Relaxed structures from a DFT study of Pb on S's site in free-standing monolayer 2H-WS2

They can include metastable forms and reference structures, such as a clean host or a free molecule. Learned potentials proposed many of the starting structures, and made any amorphous part.

A slab (PbS71W36, charge +1, net moment 1 μB), relaxed in HSE06:
108
Lattice="18.9535 0 0 -9.4768 16.4142 0 0 0 19" pbc="T T F"
S -0.011 1.835 7.411
S 3.176 1.837 7.459
S 6.324 1.83 7.509
S 9.475 1.826 7.516
S 12.626 1.827 7.507
S 15.769 1.829 7.457
S 1.588 4.541 7.488
S -1.595 4.572 7.464
S 4.739 4.566 7.525
S 7.893 4.566 7.528
S 11.046 4.566 7.52
S 14.2 4.569 7.503
S -3.166 7.298 7.513
S 0.005 7.289 7.517
S 3.164 7.28 7.536
S 6.316 7.298 7.541
S 9.469 7.302 7.536
S 12.626 7.303 7.523
S -4.743 10.031 7.522
S -1.576 10.025 7.519
S 1.589 10.022 7.53
S 4.746 10.027 7.544
S 7.896 10.035 7.543
S 11.049 10.035 7.533
S -6.325 12.762 7.516
S -3.154 12.758 7.511
S 0.009 12.758 7.519
S 3.169 12.76 7.529
S 6.335 12.77 7.537
S 9.472 12.767 7.531
S -7.908 15.488 7.467
S -4.723 15.492 7.49
S -1.57 15.498 7.508
S 1.583 15.498 7.515
S 4.741 15.497 7.511
S 7.92 15.506 7.489
W 3.154 0.007 9.024
W 15.813 0.026 9.041
W 0.045 0.073 8.989
W 1.561 2.659 8.985
W 17.369 2.724 8.977
W -0.01 5.436 9.046
W 6.321 -0.001 9.059
W 9.48 -0.001 9.071
W 12.64 0.004 9.068
W 4.733 2.731 9.065
W 7.896 2.735 9.078
W 11.055 2.738 9.074
W 14.214 2.742 9.053
W 3.15 5.444 9.084
W 6.316 5.469 9.092
W 9.473 5.473 9.088
W 12.629 5.475 9.075
W 15.789 5.464 9.057
W -1.581 8.197 9.073
W 1.58 8.193 9.086
W 4.736 8.199 9.101
W 7.895 8.21 9.101
W 11.053 8.211 9.091
W 14.213 8.206 9.079
W -6.319 10.947 9.084
W -3.157 10.939 9.076
W 0.003 10.935 9.081
W 3.163 10.939 9.093
W 6.323 10.95 9.102
W 9.478 10.95 9.097
W -7.899 13.692 9.073
W -4.737 13.677 9.063
W -1.576 13.675 9.07
W 1.586 13.677 9.078
W 4.748 13.684 9.083
W 7.915 13.703 9.087
S 3.123 1.794 10.595
S 6.311 1.815 10.625
S 9.478 1.82 10.633
S 12.645 1.827 10.624
S 15.827 1.832 10.594
S -1.568 4.509 10.594
S 1.528 4.464 10.596
S 4.732 4.542 10.64
S 7.897 4.552 10.645
S 11.057 4.557 10.639
S 14.214 4.557 10.621
S -3.157 7.28 10.629
S -0.006 7.26 10.622
S 3.147 7.27 10.648
S 12.637 7.294 10.641
S -4.736 10.031 10.638
S -1.579 10.021 10.635
S 1.577 10.021 10.644
S -6.315 12.782 10.631
S -3.159 12.769 10.627
S 0.001 12.766 10.634
S 3.164 12.773 10.642
S 6.33 12.791 10.649
S 9.486 12.786 10.646
S -4.748 15.51 10.604
S -1.581 15.502 10.625
S 1.586 15.506 10.63
S 4.76 15.523 10.618
S -7.895 15.566 10.595
S 7.945 15.602 10.596
S 6.316 7.289 10.658
S 9.478 7.294 10.652
S 4.738 10.031 10.657
S 7.9 10.037 10.66
S 11.061 10.036 10.65
Pb -0.048 1.877 11.589

A slab (PbS71W36, net moment 2 μB), relaxed in HSE06:
108
Lattice="18.9535 0 0 -9.4768 16.4142 0 0 0 19" pbc="T T F"
S 0 1.824 7.492
S 3.167 1.826 7.504
S 6.32 1.827 7.534
S 9.477 1.826 7.541
S 12.634 1.827 7.534
S 15.787 1.826 7.504
S -1.585 4.565 7.504
S 1.585 4.566 7.504
S 4.742 4.562 7.533
S 7.899 4.561 7.542
S 11.055 4.561 7.542
S 14.211 4.562 7.534
S -3.163 7.296 7.534
S 0 7.298 7.528
S 3.162 7.296 7.533
S 6.319 7.296 7.541
S 9.477 7.295 7.544
S 12.634 7.296 7.542
S -4.74 10.03 7.54
S -1.581 10.032 7.535
S 1.58 10.032 7.535
S 4.74 10.03 7.539
S 7.898 10.03 7.541
S 11.056 10.03 7.541
S -6.319 12.764 7.534
S -3.159 12.766 7.536
S 0 12.767 7.536
S 3.158 12.766 7.535
S 6.319 12.764 7.533
S 9.477 12.763 7.533
S -7.895 15.495 7.504
S -4.736 15.501 7.529
S -1.578 15.503 7.536
S 1.578 15.504 7.536
S 4.736 15.502 7.528
S 7.895 15.495 7.503
W 0 0.015 9.035
W -1.566 2.729 9.036
W 1.567 2.729 9.035
W 3.148 0.006 9.071
W 6.316 0.002 9.09
W 9.477 0 9.096
W 12.637 0.002 9.09
W 15.806 0.006 9.07
W 4.733 2.737 9.085
W 7.896 2.736 9.098
W 11.058 2.736 9.098
W 14.221 2.736 9.085
W -3.156 5.467 9.085
W 0 5.459 9.07
W 3.157 5.467 9.084
W 6.317 5.472 9.098
W 9.477 5.472 9.102
W 12.636 5.471 9.098
W -4.737 8.206 9.098
W -1.58 8.205 9.089
W 1.58 8.206 9.089
W 4.737 8.206 9.097
W 7.897 8.208 9.101
W 11.057 8.208 9.101
W -6.318 10.945 9.098
W -3.159 10.943 9.095
W 0 10.943 9.093
W 3.159 10.943 9.094
W 6.319 10.945 9.097
W 9.477 10.944 9.097
W -7.901 13.683 9.084
W -4.74 13.68 9.09
W -1.58 13.679 9.094
W 1.58 13.679 9.093
W 4.74 13.68 9.089
W 7.9 13.683 9.084
S 3.122 1.821 10.629
S 6.308 1.823 10.65
S 12.646 1.823 10.649
S 15.831 1.82 10.629
S -1.558 4.53 10.628
S 1.559 4.531 10.628
S 4.732 4.557 10.647
S 14.222 4.556 10.647
S -3.153 7.288 10.649
S 0 7.283 10.637
S 3.153 7.288 10.648
S 1.579 10.028 10.65
S -6.322 12.776 10.649
S 6.322 12.776 10.648
S 9.476 12.774 10.646
S -7.913 15.536 10.628
S -4.75 15.509 10.638
S 4.75 15.509 10.638
S 7.913 15.535 10.628
S 9.477 1.823 10.655
S 7.895 4.558 10.658
S 11.058 4.558 10.658
S 6.315 7.295 10.657
S 9.477 7.296 10.66
S 12.638 7.295 10.657
S -4.737 10.032 10.655
S -1.578 10.028 10.651
S 4.737 10.032 10.654
S 7.897 10.034 10.657
S 11.057 10.034 10.657
S -3.161 12.769 10.651
S 0 12.767 10.651
S 3.161 12.769 10.65
S -1.583 15.503 10.651
S 1.583 15.503 10.651
Pb 0 1.824 11.508

A slab (PbS71W36, charge +2), relaxed in rev-vdW-DF2:
108
Lattice="19.0394 0 0 -9.5197 16.4886 0 0 0 19" pbc="T T F"
S 0 1.832 7.319
S 3.182 1.854 7.423
S 15.858 1.854 7.423
S -1.61 4.576 7.424
S 1.61 4.576 7.424
S -7.948 15.555 7.424
S 7.949 15.555 7.424
S 6.346 1.844 7.491
S 9.52 1.839 7.5
S 12.693 1.844 7.491
S 4.77 4.586 7.49
S 7.936 4.584 7.504
S 11.104 4.584 7.504
S 14.27 4.586 7.49
S -3.183 7.322 7.491
S 0 7.332 7.475
S 3.183 7.322 7.491
S 6.351 7.329 7.504
S 9.52 7.328 7.509
S 12.689 7.329 7.504
S -4.766 10.073 7.5
S -1.591 10.075 7.49
S 1.591 10.075 7.49
S 4.766 10.073 7.5
S 7.935 10.073 7.504
S 11.105 10.073 7.504
S -6.356 12.819 7.491
S -3.177 12.822 7.49
S 0 12.825 7.491
S 3.177 12.822 7.49
S 6.357 12.819 7.491
S 9.52 12.813 7.49
S -4.756 15.571 7.475
S -1.586 15.577 7.49
S 1.586 15.577 7.49
S 4.757 15.571 7.475
W 0 0.067 8.938
W -1.529 2.715 8.937
W 1.529 2.714 8.937
W 3.139 0.02 9.009
W 15.901 0.02 9.009
W 0 5.456 9.01
W 6.339 0.007 9.06
W 9.52 0.003 9.07
W 12.701 0.007 9.06
W 4.742 2.752 9.058
W 7.929 2.751 9.077
W 11.111 2.751 9.077
W 14.298 2.752 9.058
W 3.168 5.478 9.058
W 6.348 5.497 9.079
W 9.52 5.497 9.085
W 12.692 5.497 9.079
W 15.872 5.478 9.058
W -1.588 8.234 9.06
W 1.588 8.234 9.06
W 4.76 8.239 9.078
W 7.933 8.244 9.085
W 11.106 8.244 9.085
W 14.279 8.239 9.077
W -3.176 10.991 9.07
W 0 10.988 9.065
W 3.176 10.991 9.07
W 6.351 10.995 9.078
W 9.52 10.991 9.079
W 12.689 10.995 9.078
W -4.769 13.744 9.06
W -1.59 13.743 9.065
W 1.591 13.743 9.065
W 4.77 13.744 9.06
W 7.946 13.755 9.058
W 11.094 13.754 9.058
S 3.083 1.824 10.582
S 6.327 1.831 10.64
S 12.713 1.831 10.64
S 15.957 1.825 10.582
S -1.535 4.506 10.582
S 1.535 4.505 10.582
S 4.75 4.574 10.641
S 14.29 4.574 10.641
S -3.162 7.311 10.64
S 0 7.288 10.614
S 3.163 7.311 10.64
S -1.585 10.067 10.64
S 1.585 10.067 10.64
S -6.356 12.842 10.64
S -3.18 12.831 10.64
S 0 12.825 10.639
S 3.18 12.831 10.64
S 6.356 12.842 10.64
S 9.52 12.836 10.641
S -4.794 15.593 10.614
S -1.595 15.576 10.64
S 1.596 15.576 10.64
S 4.795 15.593 10.614
S -7.971 15.655 10.582
S 7.972 15.655 10.582
S 9.52 1.831 10.651
S 7.93 4.578 10.659
S 11.109 4.578 10.659
S 6.343 7.327 10.659
S 9.52 7.328 10.662
S 12.697 7.327 10.659
S -4.758 10.077 10.651
S 4.759 10.077 10.651
S 7.932 10.08 10.659
S 11.107 10.08 10.659
Pb 0 1.833 11.681

A slab (PbS71W36, charge +1, net moment 1 μB), relaxed in rev-vdW-DF2:
108
Lattice="19.0394 0 0 -9.5197 16.4886 0 0 0 19" pbc="T T F"
S -0.01 1.845 7.396
S 3.19 1.845 7.446
S 15.844 1.841 7.447
S 6.353 1.838 7.495
S 9.518 1.835 7.502
S 12.683 1.836 7.493
S -1.603 4.588 7.454
S 1.595 4.563 7.474
S 4.76 4.587 7.509
S 7.929 4.587 7.512
S 11.097 4.587 7.506
S 14.265 4.59 7.49
S -3.181 7.33 7.499
S 0.003 7.322 7.503
S 3.178 7.315 7.52
S 6.345 7.332 7.524
S 9.513 7.336 7.519
S 12.684 7.336 7.508
S -4.765 10.077 7.508
S -1.584 10.071 7.505
S 1.595 10.068 7.515
S 4.767 10.074 7.527
S 7.932 10.081 7.526
S 11.099 10.081 7.517
S -6.354 12.821 7.502
S -3.17 12.817 7.498
S 0.007 12.818 7.505
S 3.183 12.819 7.514
S 6.362 12.829 7.521
S 9.515 12.827 7.516
S -7.944 15.561 7.456
S -4.747 15.564 7.48
S -1.579 15.57 7.495
S 1.589 15.57 7.501
S 4.762 15.569 7.497
S 7.956 15.578 7.476
W 3.165 0.01 9.032
W 15.883 0.029 9.045
W 0.041 0.079 8.995
W 1.566 2.672 8.991
W 17.454 2.73 8.986
W -0.011 5.46 9.049
W 6.348 0.001 9.064
W 9.522 0 9.075
W 12.697 0.005 9.071
W 4.755 2.744 9.067
W 7.931 2.749 9.081
W 11.104 2.751 9.078
W 14.278 2.755 9.057
W 3.164 5.471 9.085
W 6.345 5.495 9.093
W 9.516 5.499 9.09
W 12.686 5.5 9.079
W 15.861 5.488 9.061
W -1.589 8.234 9.077
W 1.586 8.23 9.088
W 4.757 8.238 9.102
W 7.931 8.248 9.102
W 11.103 8.249 9.092
W 14.277 8.243 9.083
W -6.349 10.997 9.087
W -3.173 10.989 9.08
W 0.002 10.986 9.084
W 3.176 10.99 9.095
W 6.351 11 9.103
W 9.52 10.999 9.098
W -4.76 13.741 9.068
W -1.585 13.739 9.074
W 1.592 13.74 9.081
W 4.769 13.747 9.086
W -7.935 13.756 9.076
W 7.948 13.766 9.09
S 3.138 1.808 10.618
S 6.339 1.826 10.646
S 12.701 1.836 10.645
S 15.899 1.84 10.616
S -1.574 4.528 10.615
S 1.537 4.488 10.614
S 14.278 4.578 10.642
S -3.172 7.314 10.65
S -0.006 7.294 10.642
S -3.174 12.827 10.648
S -7.934 15.636 10.618
S -4.771 15.582 10.627
S -1.589 15.573 10.646
S 4.781 15.594 10.639
S 7.978 15.67 10.615
S 9.52 1.83 10.653
S 4.753 4.564 10.658
S 7.932 4.575 10.665
S 11.106 4.579 10.659
S 3.161 7.305 10.667
S 6.344 7.323 10.676
S 9.52 7.328 10.671
S 12.693 7.328 10.661
S -4.758 10.077 10.658
S -1.587 10.067 10.655
S 1.584 10.067 10.663
S 4.759 10.077 10.675
S 7.935 10.083 10.678
S 11.11 10.082 10.669
S -6.345 12.84 10.652
S 0 12.824 10.654
S 3.178 12.831 10.662
S 6.357 12.849 10.668
S 9.527 12.844 10.664
S 1.593 15.577 10.651
Pb -0.04 1.87 11.604

A slab (PbS71W36, net moment 2 μB), relaxed in rev-vdW-DF2:
108
Lattice="19.0394 0 0 -9.5197 16.4886 0 0 0 19" pbc="T T F"
S 0 1.833 7.468
S 3.177 1.836 7.482
S 6.347 1.835 7.509
S 9.519 1.834 7.515
S 12.692 1.835 7.509
S 15.862 1.837 7.483
S -1.593 4.583 7.483
S 1.592 4.582 7.483
S 4.763 4.582 7.509
S 7.934 4.581 7.517
S 11.105 4.581 7.517
S 14.276 4.582 7.509
S -3.177 7.328 7.509
S 0 7.33 7.504
S 3.176 7.328 7.509
S 6.347 7.329 7.517
S 9.52 7.328 7.52
S 12.692 7.329 7.517
S -4.762 10.075 7.515
S -1.588 10.077 7.51
S 1.588 10.077 7.51
S 4.762 10.076 7.515
S 7.933 10.075 7.517
S 11.106 10.075 7.517
S -6.348 12.821 7.509
S -3.173 12.823 7.51
S 0 12.825 7.511
S 3.174 12.824 7.51
S 6.349 12.822 7.509
S 9.52 12.821 7.51
S -7.935 15.567 7.483
S -4.759 15.572 7.504
S -1.586 15.573 7.51
S 1.586 15.573 7.51
S 4.759 15.572 7.505
S 7.935 15.567 7.484
W 0 0.022 9.034
W -1.568 2.738 9.035
W 1.568 2.738 9.034
W 3.162 0.007 9.065
W 6.344 0.001 9.082
W 9.52 0 9.087
W 12.695 0.001 9.083
W 15.878 0.007 9.065
W 4.754 2.748 9.078
W 7.931 2.747 9.09
W 11.108 2.748 9.09
W 14.285 2.748 9.078
W -3.171 5.492 9.078
W -0.001 5.483 9.065
W 3.17 5.492 9.078
W 6.345 5.496 9.09
W 9.52 5.496 9.094
W 12.693 5.496 9.091
W -4.759 8.243 9.09
W -1.587 8.242 9.082
W 1.587 8.242 9.082
W 4.759 8.243 9.09
W 7.933 8.244 9.094
W 11.107 8.244 9.094
W -6.347 10.994 9.09
W -3.173 10.992 9.087
W 0 10.992 9.085
W 3.173 10.993 9.087
W 6.347 10.994 9.09
W 9.52 10.993 9.09
W -7.935 13.746 9.078
W -4.762 13.741 9.082
W -1.587 13.741 9.085
W 1.588 13.741 9.085
W 4.762 13.742 9.083
W 7.936 13.746 9.078
S 3.135 1.828 10.639
S 15.904 1.829 10.64
S 1.564 4.55 10.64
S -1.565 4.55 10.64
S 0 7.315 10.649
S -7.949 15.608 10.639
S -4.771 15.579 10.649
S 4.772 15.579 10.649
S 7.949 15.608 10.639
S 6.336 1.83 10.659
S 9.52 1.83 10.664
S 12.702 1.831 10.659
S 4.752 4.576 10.657
S 7.931 4.578 10.667
S 11.108 4.578 10.667
S 14.287 4.576 10.658
S -3.167 7.321 10.66
S 3.167 7.321 10.659
S 6.343 7.327 10.667
S 9.52 7.328 10.67
S 12.696 7.327 10.667
S -4.758 10.077 10.664
S -1.585 10.073 10.66
S 1.586 10.073 10.66
S 4.759 10.077 10.664
S 7.933 10.079 10.667
S 11.107 10.079 10.667
S -6.35 12.833 10.659
S -3.175 12.827 10.66
S 0 12.825 10.66
S 3.176 12.827 10.66
S 6.351 12.834 10.659
S 9.52 12.833 10.658
S -1.59 15.573 10.66
S 1.59 15.573 10.66
Pb 0.001 1.833 11.532

A slab (PbS71W36, charge -1, net moment 1 μB), relaxed in rev-vdW-DF2:
108
Lattice="19.0394 0 0 -9.5197 16.4886 0 0 0 19" pbc="T T F"
S 0.008 1.84 7.541
S 3.191 1.829 7.515
S 6.356 1.83 7.52
S 9.522 1.831 7.523
S 12.688 1.83 7.522
S 15.853 1.825 7.512
S -1.577 4.564 7.534
S 1.591 4.591 7.519
S 4.769 4.586 7.519
S 7.941 4.583 7.525
S 11.112 4.582 7.53
S 14.285 4.58 7.533
S -3.17 7.319 7.537
S -0.001 7.319 7.532
S 3.175 7.334 7.522
S 6.352 7.335 7.526
S 9.526 7.334 7.532
S 12.698 7.33 7.537
S -4.762 10.076 7.538
S -1.59 10.071 7.532
S 1.582 10.074 7.525
S 4.761 10.079 7.526
S 7.937 10.083 7.532
S 11.109 10.083 7.538
S -6.353 12.833 7.537
S -3.179 12.822 7.531
S -0.006 12.819 7.524
S 3.167 12.82 7.521
S 6.345 12.825 7.525
S 9.522 12.834 7.536
S -7.942 15.591 7.534
S -4.764 15.573 7.528
S -1.589 15.568 7.523
S 1.58 15.568 7.519
S 4.748 15.566 7.515
S 7.925 15.571 7.516
W 3.18 0.019 9.103
W 6.349 -0.001 9.098
W 18.996 0.028 9.091
W 7.937 2.747 9.098
W 11.106 2.745 9.1
W 14.275 2.739 9.097
W 17.44 2.694 9.089
W 1.613 2.752 9.084
W 4.773 2.75 9.088
W -3.165 5.485 9.107
W 0.016 5.486 9.106
W 3.181 5.502 9.09
W 6.353 5.5 9.097
W 9.524 5.498 9.103
W 12.697 5.494 9.107
W -4.755 8.242 9.113
W -1.584 8.24 9.108
W 1.587 8.244 9.101
W 4.761 8.248 9.1
W 7.936 8.249 9.104
W 11.11 8.248 9.11
W -6.346 10.999 9.113
W -3.173 10.992 9.109
W -0.002 10.99 9.102
W 3.17 10.991 9.099
W 6.344 10.996 9.103
W 9.52 11.001 9.11
W -4.761 13.745 9.107
W -1.588 13.739 9.101
W 1.581 13.737 9.096
W 4.751 13.737 9.095
W 7.925 13.747 9.101
W -7.937 13.757 9.109
W -0.002 16.485 9.097
W 3.165 16.483 9.094
W 6.331 16.485 9.093
S 3.177 1.843 10.677
S 6.349 1.832 10.671
S 9.52 1.828 10.673
S 12.691 1.824 10.673
S 15.866 1.808 10.681
S -1.564 4.532 10.67
S 1.598 4.566 10.675
S 4.765 4.582 10.665
S 7.936 4.58 10.674
S 11.108 4.576 10.678
S 14.285 4.569 10.678
S -3.165 7.317 10.685
S 0.005 7.321 10.678
S 3.174 7.327 10.673
S 6.348 7.33 10.675
S 9.521 7.33 10.68
S 12.696 7.326 10.684
S -4.758 10.078 10.686
S -1.585 10.074 10.681
S 1.586 10.074 10.676
S 4.757 10.078 10.675
S 7.931 10.082 10.68
S 11.106 10.082 10.685
S -6.35 12.839 10.685
S -3.173 12.826 10.681
S -0.001 12.823 10.675
S 3.167 12.823 10.672
S 6.339 12.83 10.675
S 9.514 12.839 10.68
S -7.956 15.622 10.671
S -4.759 15.58 10.676
S -1.587 15.572 10.674
S 1.582 15.568 10.671
S 4.748 15.567 10.669
S 7.915 15.596 10.68
Pb 0.031 1.858 11.488

A slab (PbS71W36, charge -2), relaxed in rev-vdW-DF2:
108
Lattice="19.0394 0 0 -9.5197 16.4886 0 0 0 19" pbc="T T F"
S 6.348 1.827 7.55
S 9.52 1.83 7.55
S 12.692 1.827 7.55
S -3.17 7.332 7.55
S 3.17 7.331 7.55
S -1.585 10.079 7.548
S 1.585 10.079 7.548
S -6.342 12.826 7.55
S -3.17 12.824 7.548
S 0 12.824 7.547
S 3.17 12.824 7.548
S 6.342 12.826 7.55
S -1.585 15.57 7.548
S 1.585 15.57 7.548
S 0 1.832 7.613
S 3.175 1.821 7.559
S 15.865 1.821 7.559
S -1.578 4.587 7.559
S 1.578 4.587 7.56
S 4.756 4.578 7.552
S 7.932 4.578 7.552
S 11.108 4.578 7.552
S 14.283 4.578 7.553
S 0 7.33 7.551
S 6.344 7.329 7.552
S 9.52 7.328 7.553
S 12.696 7.329 7.552
S -4.758 10.078 7.55
S 4.758 10.078 7.55
S 7.932 10.079 7.552
S 11.108 10.079 7.552
S 9.52 12.828 7.553
S -7.923 15.577 7.56
S -4.759 15.572 7.55
S 4.759 15.572 7.551
S 7.922 15.576 7.559
W 4.765 2.741 9.122
W 7.934 2.743 9.125
W 11.106 2.743 9.125
W 14.275 2.741 9.122
W 1.599 2.754 9.138
W 17.442 2.755 9.138
W -3.169 5.504 9.122
W 0 5.508 9.136
W 3.169 5.504 9.122
W 6.344 5.495 9.124
W 9.52 5.495 9.126
W 12.695 5.495 9.124
W -4.756 8.247 9.126
W 4.756 8.247 9.126
W 7.932 8.245 9.126
W 11.108 8.245 9.126
W -1.584 8.252 9.125
W 1.584 8.252 9.125
W -6.342 10.994 9.126
W -3.17 10.994 9.124
W 0 10.996 9.124
W 3.17 10.994 9.124
W 6.342 10.994 9.126
W 9.52 10.995 9.124
W -7.925 13.74 9.122
W -4.752 13.739 9.125
W -1.584 13.739 9.124
W 1.584 13.739 9.124
W 4.752 13.739 9.125
W 7.925 13.74 9.122
W -6.336 16.483 9.136
W -3.168 16.483 9.124
W 0 16.485 9.124
W 3.168 16.483 9.125
W 6.336 16.482 9.136
W 9.519 16.475 9.138
S 3.169 1.828 10.712
S 6.347 1.826 10.7
S 9.52 1.828 10.7
S 12.693 1.826 10.7
S 15.871 1.828 10.711
S -1.581 4.578 10.712
S 1.58 4.578 10.712
S 4.754 4.577 10.694
S 7.931 4.578 10.698
S 11.108 4.578 10.698
S 14.285 4.577 10.693
S -3.168 7.331 10.7
S 0 7.34 10.704
S 3.168 7.331 10.7
S 6.344 7.328 10.698
S 9.52 7.328 10.699
S 12.696 7.328 10.698
S -4.756 10.078 10.7
S -1.585 10.081 10.7
S 1.585 10.081 10.7
S 4.756 10.078 10.7
S 7.932 10.079 10.699
S 11.107 10.079 10.699
S -6.341 12.827 10.7
S -3.169 12.824 10.7
S 0 12.825 10.7
S 3.169 12.824 10.7
S 6.341 12.827 10.7
S 9.52 12.831 10.694
S -7.932 15.579 10.711
S -4.75 15.567 10.704
S -1.583 15.569 10.7
S 1.583 15.569 10.7
S 4.75 15.567 10.704
S 7.932 15.579 10.712
Pb 0 1.832 11.453
